Relaxed surfaces of TiP2S6 (Fdd2)

Miller indices refer to the conventional cell with roughly a = 10.8 Å, b = 7.4 Å, c = 21.3 Å. A slab's termination, or an adsorbate's site, needn't be the most stable one. Unless it was free, the lattice is the bulk crystal's, which may come from another functional.

A (010) slab (12 P, 36 S and 6 Ti atoms), relaxed in r2SCAN:
54
Lattice="11.2766 0 0 -5.6383 10.5836 0 0 0 28.8559" pbc="T T F"
S 4.818 5.632 7.599
S 5.549 8.997 7.854
P 4.898 7.175 8.717
S 8.182 0.449 9.165
S 8.702 3.768 9.559
S -2.994 6.987 9.631
Ti 4.513 9.779 9.743
S 3.248 7.791 9.812
P 8.983 1.916 10.306
P 6.412 7.162 10.387
S -0.413 1.322 10.737
S -0.27 5.651 11.226
S 6.12 8.986 11.313
Ti -2.709 5.377 11.423
S 5.877 1.789 11.706
S 6.159 5.62 11.668
S -0.125 8.969 11.659
P 7.832 1.927 12.213
P -0.548 7.17 12.515
S 8.436 3.636 13.122
S 8.224 0.307 13.348
S -2.409 6.946 13.277
Ti 5.775 0.048 13.415
S 3.339 0.32 13.36
S 2.759 6.868 13.519
S 3.295 3.639 13.74
P 0.885 7.14 14.232
P 3.705 1.848 14.624
S 0.476 8.931 15.116
S 5.578 1.576 15.336
Ti 2.956 5.34 15.441
S 0.52 5.612 15.496
S 5.404 5.598 15.508
S 0.41 1.654 15.579
S 5.617 8.928 15.734
P 2.271 1.878 16.341
P 5.013 7.218 16.643
S 8.978 0.328 17.188
S 2.694 3.677 17.197
S 3.058 7.081 17.15
Ti 0.11 0.085 17.433
S 8.939 3.694 17.543
S 2.55 0.359 17.63
S -3.232 6.614 18.119
P 9.231 1.87 18.469
P 6.164 7.208 18.55
S 6.067 2.499 19.044
Ti 7.333 4.488 19.113
S -0.175 1.695 19.225
S 5.883 9.06 19.297
S 5.363 5.741 19.69
P 7.717 1.884 20.139
S 8.368 3.706 21.002
S 7.637 0.34 21.257

A (011) slab (12 P, 36 S and 6 Ti atoms), relaxed in r2SCAN with the first 20 atoms held:
54
Lattice="11.3044 0 0 0 11.2766 0 0 0 26.6454" pbc="T T F"
P 1.368 2.114 11.266
P 7.02 6.343 11.266
S 0.91 0.235 11.858
S 6.563 8.222 11.858
S 6.458 3.054 12.136
S 0.806 5.403 12.136
P 0.761 3.524 12.883
P 6.413 4.934 12.883
S 4.616 0.386 13.272
Ti 4.304 2.819 13.29
Ti 9.956 5.638 13.29
S 10.268 8.071 13.272
S 10.178 3.205 13.509
S 4.526 5.252 13.509
S 2.119 3.07 14.331
S 7.771 5.387 14.331
S 7.6 0.251 14.787
S 1.948 8.206 14.787
P 5.624 0.705 14.985
P 11.277 7.753 14.985
S 4.06 8.487 7.825
S 9.712 11.247 7.825
S 2.294 0.119 8.41
S 7.947 8.339 8.41
P 2.804 9.533 9.07
P 8.456 10.201 9.07
Ti 5.783 8.61 9.532
S 0.939 8.815 9.503
S 6.591 10.919 9.503
Ti 0.131 11.124 9.532
S 0.3 2.393 9.585
S 5.953 6.065 9.585
S 3.923 9.556 10.775
S 9.575 10.179 10.775
S 3.356 2.605 11.108
S 9.008 5.852 11.108
S 5.181 2.557 15.628
S 10.833 5.901 15.628
S 5.158 8.641 15.998
S 10.81 11.093 15.998
P 10.715 9.162 16.624
P 5.063 10.572 16.624
S 9.079 2.474 16.908
S 3.426 5.983 16.908
Ti 8.589 0.018 16.95
Ti 2.936 8.439 16.95
S 8.818 8.885 17.239
S 3.166 10.849 17.239
S 0.777 8.649 18.056
S 6.43 11.085 18.056
P 9.457 2.359 18.871
P 3.805 6.098 18.871
S 9.225 0.42 19.342
S 3.572 8.037 19.342
